Relaxed structures: Ir5In3

The amount of Zn in Ir5In3 was varied, by putting it in place of one In atom (next to 2 In and 10 Ir) in cells of 32 and 16 atoms. In each cell the atoms and the lattice relaxed.

Ir5In3 (Cmmm), relaxed in PBEsol (our DFT code):
{"group": "Cmmm", "cell": {"a": 7.466, "b": 8.306, "c": 4.107}, "sites": [["In", "2b", 0, 0.5, 0], ["In", "4j", 0, 0.2368, 0.5], ["Ir", "2a", 0, 0, 0], ["Ir", "4e", 0.25, 0.25, 0], ["Ir", "4h", 0.2477, 0.5, 0.5]]}

Ir5In3 (Cmmm), relaxed in r2SCAN+rVV10 (our DFT code):
{"group": "Cmmm", "cell": {"a": 7.413, "b": 8.339, "c": 4.129}, "sites": [["In", "2b", 0, 0.5, 0], ["In", "4j", 0, 0.2357, 0.5], ["Ir", "2a", 0, 0, 0], ["Ir", "4e", 0.25, 0.25, 0], ["Ir", "4h", 0.2454, 0.5, 0.5]]}

Ir5In3 (Cmmm), relaxed in HSE06 (our DFT code):
{"group": "Cmmm", "cell": {"a": 7.344, "b": 8.391, "c": 4.148}, "sites": [["In", "2b", 0, 0.5, 0], ["In", "4j", 0, 0.2352, 0.5], ["Ir", "2a", 0, 0, 0], ["Ir", "4e", 0.25, 0.25, 0], ["Ir", "4h", 0.2449, 0.5, 0.5]]}

Ir5In3 (Cmmm), relaxed in HISS (our DFT code):
{"group": "Cmmm", "cell": {"a": 7.294, "b": 8.369, "c": 4.135}, "sites": [["In", "2b", 0, 0.5, 0], ["In", "4j", 0, 0.2355, 0.5], ["Ir", "2a", 0, 0, 0], ["Ir", "4e", 0.25, 0.25, 0], ["Ir", "4h", 0.2447, 0.5, 0.5]]}

Ir5In3 (Cmmm), relaxed in optB88-vdW (CP2K):
{"group": "Cmmm", "cell": {"a": 7.582, "b": 8.445, "c": 4.173}, "sites": [["In", "2b", 0, 0.5, 0], ["In", "4j", 0, 0.2368, 0.5], ["Ir", "2a", 0, 0, 0], ["Ir", "4e", 0.25, 0.25, 0], ["Ir", "4h", 0.2487, 0.5, 0.5]]}

Zn substituting for In (next to 2 In and 10 Ir) in Ir5In3 (Cmmm), 8.33% Zn, relaxed in r2SCAN (our DFT code):
{"group": "Fmm2", "cell": {"a": 8.241, "b": 14.856, "c": 16.694}, "sites": [["In", "4a", 0, 0, 0.1315], ["In", "4a", 0, 0, 0.6323], ["In", "4a", 0, 0, 0.868], ["In", "8b", 0.25, 0.25, 0.2498], ["In", "8c", 0, 0.2455, 0.8818], ["In", "8c", 0, 0.2494, 0.118], ["In", "8d", 0.2449, 0, 0.4981], ["Ir", "8b", 0.25, 0.25, 0.4992], ["Ir", "8c", 0, 0.1208, 0.0008], ["Ir", "8c", 0, 0.1221, 0.2541], ["Ir", "8c", 0, 0.1245, 0.4978], ["Ir", "8c", 0, 0.1266, 0.7497], ["Ir", "8d", 0.2457, 0, 0.252], ["Ir", "16e", 0.2413, 0.1229, 0.3742], ["Ir", "16e", 0.2497, 0.1248, 0.6247], ["Zn", "4a", 0, 0, 0.3698]]}

Zn substituting for In (next to 2 In and 10 Ir) in Ir5In3 (Cmmm), 8.33% Zn, relaxed in PBEsol (our DFT code):
{"group": "Fmm2", "cell": {"a": 8.172, "b": 14.889, "c": 16.58}, "sites": [["In", "4a", 0, 0, 0.3693], ["In", "4a", 0, 0, 0.6312], ["In", "4a", 0, 0, 0.8684], ["In", "8b", 0.25, 0.25, 0.2502], ["In", "8c", 0, 0.2456, 0.619], ["In", "8c", 0, 0.2494, 0.3814], ["In", "8d", 0.2448, 0, 0.0019], ["Ir", "8b", 0.25, 0.25, 0.0007], ["Ir", "8c", 0, 0.1212, 0.2461], ["Ir", "8c", 0, 0.1219, 0.4993], ["Ir", "8c", 0, 0.1254, 0.0021], ["Ir", "8c", 0, 0.1256, 0.7503], ["Ir", "8d", 0.2458, 0, 0.2479], ["Ir", "16e", 0.2413, 0.1229, 0.1257], ["Ir", "16e", 0.2497, 0.1248, 0.8752], ["Zn", "4a", 0, 0, 0.1297]]}

Zn substituting for In (next to 2 In and 10 Ir) in Ir5In3 (Cmmm), 8.33% Zn, relaxed in HSE06 (our DFT code):
{"group": "Fmm2", "cell": {"a": 8.272, "b": 14.6, "c": 16.768}, "sites": [["In", "4a", 0, 0, 0.3683], ["In", "4a", 0, 0, 0.6318], ["In", "4a", 0, 0, 0.8682], ["In", "8b", 0.25, 0.25, 0.2499], ["In", "8c", 0, 0.2462, 0.6184], ["In", "8c", 0, 0.2495, 0.3818], ["In", "8d", 0.2455, 0, 0.0016], ["Ir", "8b", 0.25, 0.25, 0.0009], ["Ir", "8c", 0, 0.1207, 0.4991], ["Ir", "8c", 0, 0.1229, 0.2464], ["Ir", "8c", 0, 0.1243, 0.002], ["Ir", "8c", 0, 0.1265, 0.7503], ["Ir", "8d", 0.2468, 0, 0.2487], ["Ir", "16e", 0.2428, 0.1229, 0.1256], ["Ir", "16e", 0.2496, 0.1248, 0.8751], ["Zn", "4a", 0, 0, 0.1304]]}

Zn substituting for In (next to 2 In and 10 Ir) in Ir5In3 (Cmmm), 8.33% Zn, relaxed in HISS (our DFT code):
{"group": "Fmm2", "cell": {"a": 8.253, "b": 14.501, "c": 16.715}, "sites": [["In", "4a", 0, 0, 0.3688], ["In", "4a", 0, 0, 0.6316], ["In", "4a", 0, 0, 0.8685], ["In", "8b", 0.25, 0.25, 0.2497], ["In", "8c", 0, 0.247, 0.6186], ["In", "8c", 0, 0.2497, 0.3816], ["In", "8d", 0.2456, 0, 0.0016], ["Ir", "8b", 0.25, 0.25, 0.0007], ["Ir", "8c", 0, 0.1211, 0.4995], ["Ir", "8c", 0, 0.123, 0.247], ["Ir", "8c", 0, 0.124, 0.0017], ["Ir", "8c", 0, 0.1265, 0.7502], ["Ir", "8d", 0.247, 0, 0.2489], ["Ir", "16e", 0.2437, 0.1228, 0.1255], ["Ir", "16e", 0.25, 0.1248, 0.375], ["Zn", "4a", 0, 0, 0.1306]]}

Zn substituting for In (next to 2 In and 10 Ir) in Ir5In3 (Cmmm), 16.7% Zn, relaxed in r2SCAN (our DFT code):
16
Lattice="-3.7063 -4.1549 -4.104 -3.7063 4.1549 -4.104 3.7063 4.1549 -4.104" pbc="T T T"
In -3.706 2.19 -10.26
Ir -1.825 2.059 -8.245
Ir -5.527 -0.021 -6.156
Ir -1.885 -0.021 -6.156
In 0 1.969 -6.156
In -3.706 2.171 -6.156
Ir -1.897 4.218 -6.156
Ir -1.881 -2.096 -4.141
In -3.706 -0.035 -4.113
Ir 0 0.02 -4.075
Ir -1.825 2.059 -4.067
Ir 1.825 2.059 -4.067
In 0 4.12 -4.095
Ir -1.81 0.063 -2.052
Zn 0 1.998 -2.052
Ir 0 0.02 -0.029

Zn substituting for In (next to 2 In and 10 Ir) in Ir5In3 (Cmmm), 16.7% Zn, relaxed in PBEsol (our DFT code):
16
Lattice="-3.7187 -4.1261 -4.0671 -3.7187 4.1261 -4.0671 3.7187 4.1261 -4.0671" pbc="T T T"
In -3.719 2.16 -10.168
Ir -1.833 2.047 -8.171
Ir -5.566 -0.022 -6.101
Ir -1.871 -0.022 -6.101
In 0 1.967 -6.101
In -3.719 2.146 -6.101
Ir -1.91 4.185 -6.101
Ir -1.885 -2.079 -4.104
In -3.719 -0.035 -4.084
In 0 4.091 -4.05
Ir 0 0.025 -4.033
Ir -1.833 2.047 -4.031
Ir 1.833 2.047 -4.031
Ir -1.809 0.059 -2.034
Zn 0 1.988 -2.034
Ir 0 0.025 -0.034

Zn substituting for In (next to 2 In and 10 Ir) in Ir5In3 (Cmmm), 16.7% Zn, relaxed in r2SCAN+rVV10 (our DFT code):
16
Lattice="-3.6894 -4.142 -4.0906 -3.6894 4.142 -4.0906 3.6894 4.142 -4.0906" pbc="T T T"
In -3.689 2.182 -10.226
Ir -1.811 2.054 -8.218
Ir -5.497 -0.02 -6.136
Ir -1.882 -0.02 -6.136
In 0 1.963 -6.136
In -3.689 2.163 -6.136
Ir -1.888 4.207 -6.136
Ir -1.878 -2.088 -4.127
In -3.689 -0.029 -4.096
Ir 0 0.007 -4.066
Ir -1.811 2.054 -4.054
Ir 1.811 2.054 -4.054
In 0 4.113 -4.086
Ir -1.801 0.065 -2.045
Zn 0 1.995 -2.045
Ir 0 0.007 -0.024

Zn substituting for In (next to 2 In and 10 Ir) in Ir5In3 (Cmmm), 16.7% Zn, relaxed in HSE06 (our DFT code):
16
Lattice="-3.6244 -4.1825 -4.1325 -3.6244 4.1825 -4.1325 3.6244 4.1825 -4.1325" pbc="T T T"
In -3.624 2.198 -10.331
Ir -1.777 2.08 -8.297
Ir -3.624 4.177 -8.259
In 0 4.164 -8.264
Ir -5.394 -0.018 -6.199
Ir -1.855 -0.018 -6.199
In 0 1.984 -6.199
In -3.624 2.186 -6.199
Ir -1.852 4.24 -6.199
Ir -1.848 -2.102 -4.164
Ir -1.777 2.08 -4.101
Ir 1.777 2.08 -4.101
Ir -3.624 4.177 -4.138
In 0 4.164 -4.133
Ir -1.772 0.057 -2.066
Zn 0 2.01 -2.066

Zn substituting for In (next to 2 In and 10 Ir) in Ir5In3 (Cmmm), 16.7% Zn, relaxed in HISS (our DFT code):
16
Lattice="-3.5894 -4.1758 -4.127 -3.5894 4.1758 -4.127 3.5894 4.1758 -4.127" pbc="T T T"
In -3.589 2.19 -10.317
Ir -1.757 2.08 -8.285
Ir -3.589 4.165 -8.254
In 0 4.163 -8.25
Ir -5.338 -0.018 -6.19
Ir -1.841 -0.018 -6.19
In 0 1.984 -6.19
In -3.589 2.179 -6.19
Ir -1.832 4.228 -6.19
Ir -1.833 -2.096 -4.158
Ir -1.757 2.08 -4.096
Ir 1.757 2.08 -4.096
Ir -3.589 4.165 -4.127
In 0 4.163 -4.131
Ir -1.757 0.053 -2.063
Zn 0 2.008 -2.063

Zn substituting for In (next to 2 In and 10 Ir) in Ir5In3 (Cmmm), 16.7% Zn, relaxed in optB88-vdW (CP2K):
16
Lattice="-3.7785 -4.1917 -4.1321 -3.7785 4.1917 -4.1321 3.7785 4.1917 -4.1321" pbc="T T T"
In -3.778 2.196 -10.33
Ir -1.864 2.072 -8.303
Ir -5.665 -0.022 -6.198
Ir -1.892 -0.022 -6.198
In 0 2 -6.198
In -3.778 2.185 -6.198
Ir -1.95 4.261 -6.198
Ir -1.914 -2.12 -4.171
In -3.778 -0.044 -4.153
Ir 0 0.033 -4.094
Ir -1.864 2.072 -4.093
Ir 1.864 2.072 -4.093
In 0 4.148 -4.111
Ir -1.829 0.069 -2.066
Zn 0 2.024 -2.066
Ir 0 0.033 -0.038
